Relaxed structures from a DFT study of an adlayer of Cp on Si-terminated ZrSi2(021) (axes c < a < b)

They can include metastable forms and reference structures, such as a clean host or a free molecule. Learned potentials proposed many of the starting structures, and made any amorphous part.

A slab (C10H10Si60Zr30), relaxed in rev-vdW-DF2 with the first 50 atoms held:
110
Lattice="12.395 0 0 -1.3933 12.3164 0 0 0 27.5" pbc="T T F"
Si 7.082 2.377 6
Si 4.324 4.841 6
Si 1.566 7.304 6
Si 11.204 9.767 6
Si 8.446 12.23 6
Si 2.045 2.289 6.352
Si 11.682 4.753 6.352
Si 8.925 7.216 6.352
Si 6.167 9.679 6.352
Si 3.409 12.143 6.352
Zr 0.223 0.25 7.045
Zr 9.861 2.713 7.045
Zr 7.103 5.177 7.045
Zr 4.345 7.64 7.045
Zr 1.588 10.103 7.045
Zr 7.454 0.019 7.301
Zr 4.696 2.482 7.301
Zr 1.939 4.946 7.301
Zr -0.819 7.409 7.301
Zr 8.818 9.872 7.301
Si 2.875 0.443 7.993
Si 0.117 2.906 7.993
Si 9.754 5.369 7.993
Si 6.997 7.833 7.993
Si 4.239 10.296 7.993
Si 10.233 0.355 8.345
Si 7.476 2.818 8.345
Si 4.718 5.282 8.345
Si 1.96 7.745 8.345
Si -0.797 10.208 8.345
Si 5.992 1.158 9.291
Si 3.235 3.621 9.291
Si 0.477 6.085 9.291
Si 10.114 8.548 9.291
Si 7.357 11.011 9.291
Si 0.956 1.07 9.642
Si 10.593 3.533 9.642
Si 7.835 5.997 9.642
Si 5.078 8.46 9.642
Si 2.32 10.923 9.642
Zr 8.771 1.494 10.335
Zr 6.014 3.957 10.335
Zr 3.256 6.421 10.335
Zr 0.499 8.884 10.335
Zr 10.136 11.347 10.335
Zr 3.607 1.263 10.591
Zr 0.849 3.726 10.591
Zr 10.487 6.189 10.591
Zr 7.729 8.653 10.591
Zr 4.971 11.116 10.591
Si 11.435 1.703 11.264
Si 8.677 4.167 11.259
Si 5.925 6.633 11.309
Si 3.154 9.1 11.265
Si 0.403 11.559 11.268
Si 6.397 1.608 11.64
Si 3.626 4.058 11.627
Si 0.879 6.538 11.637
Si 10.493 8.977 11.631
Si 7.737 11.431 11.634
Si 2.179 2.436 12.58
Si 11.802 4.89 12.574
Si 9.047 7.348 12.599
Si 6.274 9.801 12.595
Si 3.522 12.277 12.577
Si 9.435 2.328 13.016
Si 1.272 9.664 12.953
Si 10.855 12.164 12.977
Si 6.74 4.727 13.053
Si 3.935 7.233 13.102
Zr 7.604 0.22 13.613
Zr 4.877 2.647 13.602
Zr 2.075 5.142 13.589
Zr -0.623 7.594 13.612
Zr 8.981 10.046 13.653
Zr 2.511 0.074 13.839
Zr -0.209 2.527 13.815
Zr 9.419 4.96 13.848
Zr 3.879 9.923 13.862
Zr 6.677 7.459 13.954
Si 10.324 0.468 14.359
Si 4.762 5.336 14.396
Si -0.734 10.3 14.404
Si 7.633 2.958 14.57
Si 2.053 7.967 14.562
Si 5.086 0.171 14.912
Si 2.371 2.672 14.9
Si -0.4 5.088 14.908
Si 9.317 7.517 14.922
Si 6.458 10.082 14.918
C 10.05 10.879 15.996
C 9.569 12.288 16.21
H 7.295 5.576 16.271
H 9.416 10.036 16.297
C -0.883 10.835 16.317
C 5.029 5.469 16.366
C 6.362 6.116 16.412
C 12.145 0.688 16.742
H 4.947 4.434 16.724
H 10.033 0.05 16.8
C -0.555 12.198 16.788
C 4.113 6.472 16.932
C 6.204 7.408 16.885
H -0.491 9.986 16.894
H 12.129 1.742 17.03
H 1.83 0.175 17.136
H 3.041 6.322 17.054
H 7.013 8.107 17.086
C 4.81 7.619 17.198
H 4.387 8.556 17.558

A slab (C15H15Si60Zr30), relaxed in rev-vdW-DF2 with the first 50 atoms held:
120
Lattice="12.395 0 0 -1.3933 12.3164 0 0 0 27.5" pbc="T T F"
Si 7.082 2.377 6
Si 4.324 4.841 6
Si 1.566 7.304 6
Si 11.204 9.767 6
Si 8.446 12.23 6
Si 2.045 2.289 6.352
Si 11.682 4.753 6.352
Si 8.925 7.216 6.352
Si 6.167 9.679 6.352
Si 3.409 12.143 6.352
Zr 0.223 0.25 7.045
Zr 9.861 2.713 7.045
Zr 7.103 5.177 7.045
Zr 4.345 7.64 7.045
Zr 1.588 10.103 7.045
Zr 7.454 0.019 7.301
Zr 4.696 2.482 7.301
Zr 1.939 4.946 7.301
Zr -0.819 7.409 7.301
Zr 8.818 9.872 7.301
Si 2.875 0.443 7.993
Si 0.117 2.906 7.993
Si 9.754 5.369 7.993
Si 6.997 7.833 7.993
Si 4.239 10.296 7.993
Si 10.233 0.355 8.345
Si 7.476 2.818 8.345
Si 4.718 5.282 8.345
Si 1.96 7.745 8.345
Si -0.797 10.208 8.345
Si 5.992 1.158 9.291
Si 3.235 3.621 9.291
Si 0.477 6.085 9.291
Si 10.114 8.548 9.291
Si 7.357 11.011 9.291
Si 0.956 1.07 9.642
Si 10.593 3.533 9.642
Si 7.835 5.997 9.642
Si 5.078 8.46 9.642
Si 2.32 10.923 9.642
Zr 8.771 1.494 10.335
Zr 6.014 3.957 10.335
Zr 3.256 6.421 10.335
Zr 0.499 8.884 10.335
Zr 10.136 11.347 10.335
Zr 3.607 1.263 10.591
Zr 0.849 3.726 10.591
Zr 10.487 6.189 10.591
Zr 7.729 8.653 10.591
Zr 4.971 11.116 10.591
Si 11.44 1.705 11.266
Si 8.692 4.162 11.297
Si 5.92 6.634 11.257
Si 3.174 9.087 11.261
Si 0.409 11.558 11.303
Si 6.373 1.581 11.62
Si 3.602 4.042 11.623
Si 0.855 6.5 11.622
Si 10.492 8.972 11.617
Si 7.764 11.468 11.624
Si 2.143 2.387 12.581
Si 11.775 4.867 12.577
Si 9.036 7.345 12.587
Si 6.289 9.819 12.557
Si 3.528 12.261 12.59
Si 6.76 4.739 13.043
Si 3.974 7.217 12.979
Si 1.2 9.732 13.003
Si 9.492 2.271 13.074
Si 10.829 12.157 13.07
Zr 7.642 0.174 13.579
Zr 4.831 2.644 13.582
Zr 2.087 5.117 13.633
Zr -0.666 7.567 13.583
Zr 8.958 10.079 13.572
Zr 6.649 7.472 13.798
Zr 3.913 9.892 13.816
Zr 2.561 0.05 13.929
Zr -0.229 2.521 13.873
Zr 9.388 5.009 13.923
Si 7.513 2.842 14.404
Si 4.794 5.375 14.355
Si 2.032 7.788 14.416
Si -0.764 10.255 14.397
Si 10.373 0.507 14.542
Si 5.199 0.169 14.911
Si 2.37 2.646 14.906
Si -0.429 5.114 14.897
Si 9.236 7.649 14.908
Si 6.491 10.029 14.88
C 2.784 6.229 15.983
H 7.419 5.441 16.211
C 4.246 5.922 16.206
H 1.83 10.463 16.217
H 2.034 5.504 16.319
C 2.56 7.68 16.322
C 7.588 3.173 16.369
C 8.057 4.58 16.392
C -0.442 10.367 16.363
C 0.9 10.997 16.389
H 6.57 2.956 16.722
H -0.542 9.33 16.715
H 4.424 5.013 16.809
C 4.807 7.184 16.753
C 3.874 8.163 16.804
C 9.353 4.604 16.88
H 1.681 7.935 16.932
C 0.769 12.289 16.871
C 8.696 2.409 16.965
C 11.062 11.378 16.953
H 2.985 0.663 17.051
H 8.686 1.329 17.102
H 9.942 5.502 17.059
H 5.853 7.302 17.051
H 9.99 11.242 17.088
C 0.778 0.198 17.213
C 9.738 3.256 17.227
H 4.05 9.181 17.16
H 0.375 1.139 17.584
H 10.718 2.967 17.603

A slab (C15H15Si60Zr30), relaxed in rev-vdW-DF2 with the first 50 atoms held:
120
Lattice="12.395 0 0 -1.3933 12.3164 0 0 0 27.5" pbc="T T F"
Si 7.082 2.377 6
Si 4.324 4.841 6
Si 1.566 7.304 6
Si 11.204 9.767 6
Si 8.446 12.23 6
Si 2.045 2.289 6.352
Si 11.682 4.753 6.352
Si 8.925 7.216 6.352
Si 6.167 9.679 6.352
Si 3.409 12.143 6.352
Zr 0.223 0.25 7.045
Zr 9.861 2.713 7.045
Zr 7.103 5.177 7.045
Zr 4.345 7.64 7.045
Zr 1.588 10.103 7.045
Zr 7.454 0.019 7.301
Zr 4.696 2.482 7.301
Zr 1.939 4.946 7.301
Zr -0.819 7.409 7.301
Zr 8.818 9.872 7.301
Si 2.875 0.443 7.993
Si 0.117 2.906 7.993
Si 9.754 5.369 7.993
Si 6.997 7.833 7.993
Si 4.239 10.296 7.993
Si 10.233 0.355 8.345
Si 7.476 2.818 8.345
Si 4.718 5.282 8.345
Si 1.96 7.745 8.345
Si -0.797 10.208 8.345
Si 5.992 1.158 9.291
Si 3.235 3.621 9.291
Si 0.477 6.085 9.291
Si 10.114 8.548 9.291
Si 7.357 11.011 9.291
Si 0.956 1.07 9.642
Si 10.593 3.533 9.642
Si 7.835 5.997 9.642
Si 5.078 8.46 9.642
Si 2.32 10.923 9.642
Zr 8.771 1.494 10.335
Zr 6.014 3.957 10.335
Zr 3.256 6.421 10.335
Zr 0.499 8.884 10.335
Zr 10.136 11.347 10.335
Zr 3.607 1.263 10.591
Zr 0.849 3.726 10.591
Zr 10.487 6.189 10.591
Zr 7.729 8.653 10.591
Zr 4.971 11.116 10.591
Si 11.438 1.703 11.257
Si 8.689 4.166 11.282
Si 5.92 6.643 11.297
Si 3.161 9.096 11.258
Si 0.406 11.557 11.301
Si 6.37 1.578 11.617
Si 3.607 4.042 11.616
Si 0.87 6.532 11.624
Si 10.488 8.971 11.624
Si 7.753 11.45 11.631
Si 2.144 2.401 12.58
Si 11.792 4.875 12.569
Si 9.034 7.338 12.599
Si 6.272 9.792 12.568
Si 3.515 12.262 12.585
Si 9.489 2.253 13.046
Si 1.207 9.667 13.017
Si 6.719 4.767 13.083
Si 3.925 7.222 13.073
Si 10.833 12.14 13.055
Zr 7.629 0.181 13.585
Zr 4.827 2.633 13.575
Zr 2.067 5.129 13.567
Zr -0.641 7.567 13.588
Zr 8.941 10.057 13.599
Zr 3.881 9.904 13.844
Zr 2.538 0.058 13.929
Zr -0.242 2.507 13.852
Zr 9.435 4.969 13.88
Zr 6.651 7.458 13.931
Si 7.521 2.868 14.389
Si 4.722 5.338 14.407
Si -0.761 10.254 14.399
Si 10.383 0.494 14.525
Si 2.06 7.923 14.532
Si 5.162 0.186 14.904
Si 2.351 2.682 14.899
Si -0.359 5.105 14.889
Si 9.288 7.597 14.916
Si 6.458 10.061 14.885
H 1.787 10.5 16.235
H 7.232 5.903 16.34
C 7.773 3.205 16.36
H 9.095 5.092 16.39
C 4.971 5.577 16.371
C -0.478 10.399 16.368
C 0.857 11.041 16.397
C 9.006 4.005 16.536
C 6.245 6.335 16.463
H 6.818 3.667 16.64
H -0.56 9.363 16.726
H 4.95 4.548 16.761
C 2.105 0.017 16.875
C 3.965 6.492 16.935
C 11.013 11.403 16.948
H 7.385 1.076 17.034
C 8.085 1.909 16.979
H 2.909 6.247 17.034
C 5.972 7.592 16.969
H 2.919 0.715 17.061
C 9.959 3.208 17.133
H 9.942 11.255 17.078
C 0.716 0.231 17.208
H 6.716 8.352 17.195
C 4.561 7.682 17.252
C 9.39 1.919 17.405
H 10.982 3.507 17.354
H 0.304 1.17 17.576
H 4.056 8.568 17.636
H 9.918 1.087 17.867

A slab (C15H15Si60Zr30), relaxed in rev-vdW-DF2 with the first 50 atoms held:
120
Lattice="12.395 0 0 -1.3933 12.3164 0 0 0 27.5" pbc="T T F"
Si 7.082 2.377 6
Si 4.324 4.841 6
Si 1.566 7.304 6
Si 11.204 9.767 6
Si 8.446 12.23 6
Si 2.045 2.289 6.352
Si 11.682 4.753 6.352
Si 8.925 7.216 6.352
Si 6.167 9.679 6.352
Si 3.409 12.143 6.352
Zr 0.223 0.25 7.045
Zr 9.861 2.713 7.045
Zr 7.103 5.177 7.045
Zr 4.345 7.64 7.045
Zr 1.588 10.103 7.045
Zr 7.454 0.019 7.301
Zr 4.696 2.482 7.301
Zr 1.939 4.946 7.301
Zr -0.819 7.409 7.301
Zr 8.818 9.872 7.301
Si 2.875 0.443 7.993
Si 0.117 2.906 7.993
Si 9.754 5.369 7.993
Si 6.997 7.833 7.993
Si 4.239 10.296 7.993
Si 10.233 0.355 8.345
Si 7.476 2.818 8.345
Si 4.718 5.282 8.345
Si 1.96 7.745 8.345
Si -0.797 10.208 8.345
Si 5.992 1.158 9.291
Si 3.235 3.621 9.291
Si 0.477 6.085 9.291
Si 10.114 8.548 9.291
Si 7.357 11.011 9.291
Si 0.956 1.07 9.642
Si 10.593 3.533 9.642
Si 7.835 5.997 9.642
Si 5.078 8.46 9.642
Si 2.32 10.923 9.642
Zr 8.771 1.494 10.335
Zr 6.014 3.957 10.335
Zr 3.256 6.421 10.335
Zr 0.499 8.884 10.335
Zr 10.136 11.347 10.335
Zr 3.607 1.263 10.591
Zr 0.849 3.726 10.591
Zr 10.487 6.189 10.591
Zr 7.729 8.653 10.591
Zr 4.971 11.116 10.591
Si 11.439 1.706 11.265
Si 8.687 4.165 11.3
Si 5.917 6.636 11.259
Si 3.171 9.089 11.259
Si 0.405 11.563 11.3
Si 6.372 1.582 11.619
Si 3.604 4.044 11.622
Si 0.855 6.499 11.622
Si 10.493 8.973 11.619
Si 7.765 11.468 11.624
Si 2.147 2.392 12.579
Si 11.773 4.865 12.579
Si 9.034 7.347 12.589
Si 6.292 9.819 12.556
Si 3.527 12.266 12.589
Si 6.769 4.744 13.024
Si 3.965 7.214 12.991
Si 1.195 9.723 13.024
Si 9.497 2.274 13.07
Si 10.829 12.155 13.07
Zr 7.644 0.178 13.574
Zr 4.834 2.651 13.584
Zr 2.088 5.113 13.628
Zr -0.667 7.565 13.584
Zr 8.955 10.079 13.575
Zr 6.642 7.469 13.806
Zr 3.918 9.903 13.806
Zr 2.562 0.045 13.927
Zr -0.228 2.52 13.873
Zr 9.394 5.014 13.927
Si 7.52 2.849 14.401
Si 4.79 5.367 14.387
Si 2.036 7.826 14.385
Si -0.772 10.256 14.401
Si 10.37 0.509 14.54
Si 5.202 0.179 14.909
Si 2.37 2.631 14.901
Si -0.41 5.114 14.901
Si 9.23 7.652 14.909
Si 6.486 10.036 14.878
C 2.941 6.072 16.047
H 7.4 5.444 16.207
H 1.822 10.429 16.206
H 2.236 5.284 16.329
C 4.404 5.887 16.291
C 2.595 7.506 16.29
C 7.6 3.178 16.366
C 8.05 4.591 16.386
C -0.452 10.373 16.366
C 0.901 10.979 16.386
H 6.586 2.946 16.723
H -0.569 9.339 16.724
C 4.864 7.207 16.789
C 3.855 8.11 16.788
C 9.348 4.633 16.867
H 4.691 5.005 16.886
H 1.686 7.693 16.884
C 0.797 12.273 16.868
H 3.026 0.632 17.043
C 8.72 2.429 16.958
H 9.926 5.538 17.042
C 11.073 11.401 16.96
H 8.726 1.35 17.095
H 5.892 7.417 17.095
H 3.949 9.155 17.093
H 10 11.286 17.098
C 0.812 0.206 17.216
C 9.752 3.291 17.214
H 0.428 1.155 17.59
H 10.738 3.016 17.585

A slab (C15H15Si60Zr30), relaxed in rev-vdW-DF2 with the first 50 atoms held:
120
Lattice="12.395 0 0 -1.3933 12.3164 0 0 0 27.5" pbc="T T F"
Si 7.082 2.377 6
Si 4.324 4.841 6
Si 1.566 7.304 6
Si 11.204 9.767 6
Si 8.446 12.23 6
Si 2.045 2.289 6.352
Si 11.682 4.753 6.352
Si 8.925 7.216 6.352
Si 6.167 9.679 6.352
Si 3.409 12.143 6.352
Zr 0.223 0.25 7.045
Zr 9.861 2.713 7.045
Zr 7.103 5.177 7.045
Zr 4.345 7.64 7.045
Zr 1.588 10.103 7.045
Zr 7.454 0.019 7.301
Zr 4.696 2.482 7.301
Zr 1.939 4.946 7.301
Zr -0.819 7.409 7.301
Zr 8.818 9.872 7.301
Si 2.875 0.443 7.993
Si 0.117 2.906 7.993
Si 9.754 5.369 7.993
Si 6.997 7.833 7.993
Si 4.239 10.296 7.993
Si 10.233 0.355 8.345
Si 7.476 2.818 8.345
Si 4.718 5.282 8.345
Si 1.96 7.745 8.345
Si -0.797 10.208 8.345
Si 5.992 1.158 9.291
Si 3.235 3.621 9.291
Si 0.477 6.085 9.291
Si 10.114 8.548 9.291
Si 7.357 11.011 9.291
Si 0.956 1.07 9.642
Si 10.593 3.533 9.642
Si 7.835 5.997 9.642
Si 5.078 8.46 9.642
Si 2.32 10.923 9.642
Zr 8.771 1.494 10.335
Zr 6.014 3.957 10.335
Zr 3.256 6.421 10.335
Zr 0.499 8.884 10.335
Zr 10.136 11.347 10.335
Zr 3.607 1.263 10.591
Zr 0.849 3.726 10.591
Zr 10.487 6.189 10.591
Zr 7.729 8.653 10.591
Zr 4.971 11.116 10.591
Si 11.44 1.703 11.258
Si 8.692 4.167 11.297
Si 5.92 6.638 11.282
Si 3.161 9.094 11.257
Si 0.407 11.556 11.301
Si 6.37 1.578 11.615
Si 3.607 4.043 11.619
Si 0.868 6.526 11.632
Si 10.492 8.968 11.624
Si 7.759 11.453 11.623
Si 2.146 2.398 12.576
Si 11.781 4.869 12.569
Si 9.032 7.341 12.599
Si 6.277 9.804 12.569
Si 3.519 12.26 12.589
Si 1.205 9.669 13.012
Si 9.49 2.265 13.059
Si 6.739 4.749 13.082
Si 3.914 7.218 13.06
Si 10.833 12.142 13.058
Zr 7.632 0.171 13.564
Zr 4.83 2.631 13.575
Zr 2.076 5.127 13.589
Zr -0.646 7.563 13.602
Zr 8.947 10.064 13.585
Zr 3.883 9.895 13.844
Zr 2.547 0.05 13.929
Zr -0.233 2.507 13.853
Zr 9.417 4.994 13.933
Zr 6.626 7.471 13.875
Si 7.532 2.828 14.41
Si 4.761 5.331 14.388
Si -0.763 10.256 14.399
Si 10.374 0.496 14.523
Si 2.054 7.933 14.531
Si 5.186 0.181 14.911
Si 2.358 2.659 14.892
Si -0.369 5.087 14.886
Si 9.252 7.631 14.916
Si 6.476 10.07 14.889
H 1.792 10.47 16.22
H 7.732 5.392 16.297
C 7.744 3.11 16.372
C 8.305 4.484 16.439
C 5.042 5.623 16.361
H 6.753 7.165 16.411
C -0.475 10.4 16.367
C 0.87 11.024 16.39
C 5.684 6.944 16.543
H 5.609 4.73 16.655
H -0.57 9.366 16.724
H 6.731 2.943 16.768
C 2.14 -0.001 16.875
C 9.589 4.413 16.945
C 8.801 2.263 16.951
H 2.963 4.984 17.001
C 3.706 5.779 16.954
C 11.034 11.416 16.956
H 2.965 0.684 17.058
H 8.717 1.184 17.07
C 4.767 7.797 17.118
H 9.962 11.284 17.096
C 0.757 0.231 17.218
H 10.228 5.268 17.157
C 9.887 3.036 17.256
H 4.933 8.851 17.337
C 3.551 7.079 17.371
H 0.362 1.172 17.597
H 10.838 2.679 17.649
H 2.652 7.507 17.811

A slab (C20H20Si60Zr30), relaxed in rev-vdW-DF2 with the first 50 atoms held:
130
Lattice="12.395 0 0 -1.3933 12.3164 0 0 0 27.5" pbc="T T F"
Si 7.082 2.377 6
Si 4.324 4.841 6
Si 1.566 7.304 6
Si 11.204 9.767 6
Si 8.446 12.23 6
Si 2.045 2.289 6.352
Si 11.682 4.753 6.352
Si 8.925 7.216 6.352
Si 6.167 9.679 6.352
Si 3.409 12.143 6.352
Zr 0.223 0.25 7.045
Zr 9.861 2.713 7.045
Zr 7.103 5.177 7.045
Zr 4.345 7.64 7.045
Zr 1.588 10.103 7.045
Zr 7.454 0.019 7.301
Zr 4.696 2.482 7.301
Zr 1.939 4.946 7.301
Zr -0.819 7.409 7.301
Zr 8.818 9.872 7.301
Si 2.875 0.443 7.993
Si 0.117 2.906 7.993
Si 9.754 5.369 7.993
Si 6.997 7.833 7.993
Si 4.239 10.296 7.993
Si 10.233 0.355 8.345
Si 7.476 2.818 8.345
Si 4.718 5.282 8.345
Si 1.96 7.745 8.345
Si -0.797 10.208 8.345
Si 5.992 1.158 9.291
Si 3.235 3.621 9.291
Si 0.477 6.085 9.291
Si 10.114 8.548 9.291
Si 7.357 11.011 9.291
Si 0.956 1.07 9.642
Si 10.593 3.533 9.642
Si 7.835 5.997 9.642
Si 5.078 8.46 9.642
Si 2.32 10.923 9.642
Zr 8.771 1.494 10.335
Zr 6.014 3.957 10.335
Zr 3.256 6.421 10.335
Zr 0.499 8.884 10.335
Zr 10.136 11.347 10.335
Zr 3.607 1.263 10.591
Zr 0.849 3.726 10.591
Zr 10.487 6.189 10.591
Zr 7.729 8.653 10.591
Zr 4.971 11.116 10.591
Si 11.439 1.705 11.267
Si 8.688 4.164 11.298
Si 5.919 6.64 11.255
Si 3.177 9.09 11.254
Si 0.407 11.562 11.302
Si 6.372 1.574 11.619
Si 3.605 4.042 11.623
Si 0.853 6.502 11.625
Si 10.486 8.972 11.625
Si 7.756 11.454 11.63
Si 6.286 9.811 12.548
Si 2.145 2.385 12.577
Si 11.768 4.863 12.576
Si 9.025 7.349 12.595
Si 3.53 12.255 12.586
Si 6.759 4.742 13.035
Si 3.964 7.209 13.002
Si 1.196 9.716 13.035
Si 9.496 2.279 13.065
Si 10.835 12.155 13.068
Zr 7.648 0.176 13.574
Zr 4.838 2.642 13.576
Zr 2.079 5.107 13.628
Zr -0.672 7.569 13.591
Zr 8.95 10.081 13.585
Zr 6.626 7.484 13.806
Zr 3.931 9.89 13.807
Zr 2.581 0.039 13.932
Zr -0.23 2.516 13.882
Zr 9.383 5.022 13.928
Si 7.523 2.847 14.394
Si 4.788 5.36 14.39
Si 2.047 7.812 14.415
Si -0.77 10.266 14.407
Si 10.352 0.493 14.531
Si 5.23 0.17 14.904
Si 2.378 2.622 14.895
Si -0.43 5.114 14.893
Si 9.215 7.661 14.917
Si 6.429 9.997 15.018
C 2.833 6.008 15.978
H 2.091 5.243 16.24
H 7.356 5.441 16.22
H 1.841 10.336 16.204
C 4.276 5.745 16.293
C 2.534 7.436 16.326
C 7.641 3.182 16.35
C 8.039 4.611 16.382
C -0.432 10.459 16.36
C 0.967 10.96 16.375
H 6.649 2.909 16.738
C 9.341 4.696 16.847
H 4.477 4.794 16.814
H -0.62 9.456 16.771
C 0.965 12.264 16.84
C 8.803 2.468 16.907
H 1.598 7.614 16.88
C -1.218 11.573 16.923
H 3.244 0.558 17.01
H 8.854 1.388 17.02
H 9.884 5.621 17.031
C 4.736 6.978 16.972
C 3.775 7.928 16.975
C 6.615 10.032 17.024
H 10.097 11.565 17.028
C 1.002 0.313 17.177
C 9.802 3.364 17.167
H 6.312 8.989 17.198
H 8.848 9.745 17.296
H 5.733 7.075 17.41
H 3.872 8.924 17.41
H 0.694 1.296 17.531
H 10.804 3.122 17.519
C 7.967 10.341 17.532
H 4.665 11.111 17.524
C 5.742 11.04 17.665
C 7.894 11.431 18.352
C 6.513 11.865 18.432
H 8.726 11.905 18.874
H 7.552 0.4 19.013

A slab (C20H20Si60Zr30), relaxed in rev-vdW-DF2 with the first 50 atoms held:
130
Lattice="12.395 0 0 -1.3933 12.3164 0 0 0 27.5" pbc="T T F"
Si 7.082 2.377 6
Si 4.324 4.841 6
Si 1.566 7.304 6
Si 11.204 9.767 6
Si 8.446 12.23 6
Si 2.045 2.289 6.352
Si 11.682 4.753 6.352
Si 8.925 7.216 6.352
Si 6.167 9.679 6.352
Si 3.409 12.143 6.352
Zr 0.223 0.25 7.045
Zr 9.861 2.713 7.045
Zr 7.103 5.177 7.045
Zr 4.345 7.64 7.045
Zr 1.588 10.103 7.045
Zr 7.454 0.019 7.301
Zr 4.696 2.482 7.301
Zr 1.939 4.946 7.301
Zr -0.819 7.409 7.301
Zr 8.818 9.872 7.301
Si 2.875 0.443 7.993
Si 0.117 2.906 7.993
Si 9.754 5.369 7.993
Si 6.997 7.833 7.993
Si 4.239 10.296 7.993
Si 10.233 0.355 8.345
Si 7.476 2.818 8.345
Si 4.718 5.282 8.345
Si 1.96 7.745 8.345
Si -0.797 10.208 8.345
Si 5.992 1.158 9.291
Si 3.235 3.621 9.291
Si 0.477 6.085 9.291
Si 10.114 8.548 9.291
Si 7.357 11.011 9.291
Si 0.956 1.07 9.642
Si 10.593 3.533 9.642
Si 7.835 5.997 9.642
Si 5.078 8.46 9.642
Si 2.32 10.923 9.642
Zr 8.771 1.494 10.335
Zr 6.014 3.957 10.335
Zr 3.256 6.421 10.335
Zr 0.499 8.884 10.335
Zr 10.136 11.347 10.335
Zr 3.607 1.263 10.591
Zr 0.849 3.726 10.591
Zr 10.487 6.189 10.591
Zr 7.729 8.653 10.591
Zr 4.971 11.116 10.591
Si 8.685 4.169 11.249
Si 11.433 1.708 11.265
Si 5.925 6.632 11.28
Si 3.164 9.101 11.298
Si 0.409 11.553 11.252
Si 6.395 1.595 11.645
Si 3.609 4.04 11.624
Si 0.846 6.506 11.632
Si 10.505 8.995 11.637
Si 7.734 11.438 11.636
Si 2.148 2.402 12.582
Si 11.783 4.881 12.59
Si 9.034 7.337 12.58
Si 6.274 9.799 12.586
Si 3.521 12.258 12.579
Si 9.455 2.298 13.021
Si 6.723 4.731 13.037
Si 1.202 9.666 13.049
Si 10.861 12.11 13.014
Si 3.945 7.233 13.095
Zr 7.602 0.201 13.645
Zr 4.857 2.645 13.601
Zr 2.067 5.088 13.572
Zr -0.693 7.587 13.578
Zr 8.993 10.044 13.62
Zr -0.247 2.53 13.83
Zr 2.508 0.048 13.851
Zr 9.414 4.954 13.87
Zr 6.677 7.422 13.882
Zr 3.891 9.921 13.938
Si 10.316 0.438 14.364
Si 4.745 5.331 14.38
Si 7.607 2.98 14.495
Si 1.947 7.774 14.456
Si -0.65 10.343 14.489
Si 5.087 0.21 14.898
Si 2.329 2.643 14.916
Si 9.283 7.561 14.9
Si 6.519 10.032 14.9
Si -0.466 5.018 15.083
C 10.69 0.797 16.3
H 11.453 1.581 16.444
C 4.963 5.665 16.353
H 6.312 7.532 16.369
C 2.267 8.11 16.405
H 4.521 8.45 16.373
C 6.207 6.447 16.516
C 3.532 8.881 16.484
H 8.822 2.038 16.637
H 4.011 6.139 16.62
H 10.543 11.256 16.698
C 9.315 1.075 16.759
H 2.296 7.098 16.837
C 9.58 11.752 16.797
H 4.546 3.545 17.035
C 5.258 4.366 16.972
C 1.256 9.012 16.982
C 3.25 10.132 16.998
C -0.139 5.317 17.066
C 7.155 5.635 17.1
H 0.63 6.095 17.12
H 0.202 8.758 17.089
H 3.987 10.9 17.223
H 8.189 5.907 17.299
C 1.84 10.208 17.294
H 1.118 3.456 17.436
C 6.569 4.356 17.381
C 8.447 11.257 17.405
C 7.425 12.266 17.381
H 10.406 6.574 17.45
C 0.182 3.983 17.611
C 10.926 5.632 17.619
H 1.33 11.089 17.682
H 7.091 3.515 17.837
H 8.341 10.261 17.834
H 6.422 12.159 17.792
C 11.499 3.529 18.323
C 10.474 4.548 18.324
H 11.412 2.557 18.808
H 9.506 4.457 18.816
